Relaxed crystal structures

Li2B (Cmcm), relaxed in r2SCAN:
{"group": "Cmcm", "cell": {"a": 4.075, "b": 12.825, "c": 3.123}, "sites": [["Li", "4c", 0, 0.0837, 0.25], ["Li", "4c", 0, 0.3275, 0.25], ["B", "4c", 0, 0.5039, 0.25]]}

Sc2B (Pnma), relaxed in r2SCAN:
{"group": "Pnma", "cell": {"a": 10.001, "b": 3.682, "c": 6.16}, "sites": [["Sc", "4c", 0.8418, 0.25, 0.3355], ["Sc", "4c", 0.911, 0.25, 0.8407], ["B", "4c", 0.1537, 0.25, 0.9197]]}

Mg2B (Pnma), relaxed in PBEsol:
{"group": "Pnma", "cell": {"a": 6.734, "b": 3.306, "c": 8}, "sites": [["Mg", "4c", 0.0092, 0.25, 0.1767], ["Mg", "4c", 0.1587, 0.25, 0.5558], ["B", "4c", 0.7792, 0.25, 0.6566]]}

MgNiB (Pnma), relaxed in r2SCAN:
{"group": "Pnma", "cell": {"a": 5.922, "b": 3.386, "c": 6.616}, "sites": [["Mg", "4c", 0.0185, 0.25, 0.1764], ["Ni", "4c", 0.1454, 0.25, 0.5482], ["B", "4c", 0.7979, 0.25, 0.607]]}

LiMgB (Pnma), relaxed in r2SCAN:
{"group": "Pnma", "cell": {"a": 12.294, "b": 3.094, "c": 4.682}, "sites": [["Mg", "4c", 0.9064, 0.25, 0.6173], ["Li", "4c", 0.1631, 0.25, 0.8775], ["B", "4c", 0.9941, 0.25, 0.0649]]}

LiCaB (Pnma), relaxed in r2SCAN:
{"group": "Pnma", "cell": {"a": 13.297, "b": 3.18, "c": 5.983}, "sites": [["Ca", "4c", 0.8359, 0.25, 0.8169], ["Li", "4c", 0.0713, 0.25, 0.6897], ["B", "4c", 1.0064, 0.25, 0.0329]]}

LiBeB (Pnma), relaxed in r2SCAN:
{"group": "Pnma", "cell": {"a": 11.484, "b": 2.996, "c": 3.701}, "sites": [["Be", "4c", 0.9454, 0.25, 0.6225], ["Li", "4c", 0.1675, 0.25, 0.8612], ["B", "4c", -0.0134, 0.25, 0.1114]]}

MgNiB (Pnma), relaxed in r2SCAN:
{"group": "Pnma", "cell": {"a": 11.835, "b": 2.99, "c": 3.925}, "sites": [["Ni", "4c", 0.9265, 0.25, 0.6395], ["Mg", "4c", 0.1775, 0.25, 0.8554], ["B", "4c", 0.9868, 0.25, 0.1305]]}

MgNiB (Pnma), relaxed in PBEsol:
{"group": "Pnma", "cell": {"a": 11.771, "b": 2.987, "c": 3.915}, "sites": [["Ni", "4c", 0.926, 0.25, 0.6386], ["Mg", "4c", 0.1777, 0.25, 0.8532], ["B", "4c", 0.9869, 0.25, 0.1309]]}

MgCoB (Pnma), relaxed in r2SCAN:
{"group": "Pnma", "cell": {"a": 11.511, "b": 2.966, "c": 3.963}, "sites": [["Co", "4c", 0.9296, 0.25, 0.6362], ["Mg", "4c", 0.1791, 0.25, 0.8581], ["B", "4c", 0.9869, 0.25, 0.1316]]}
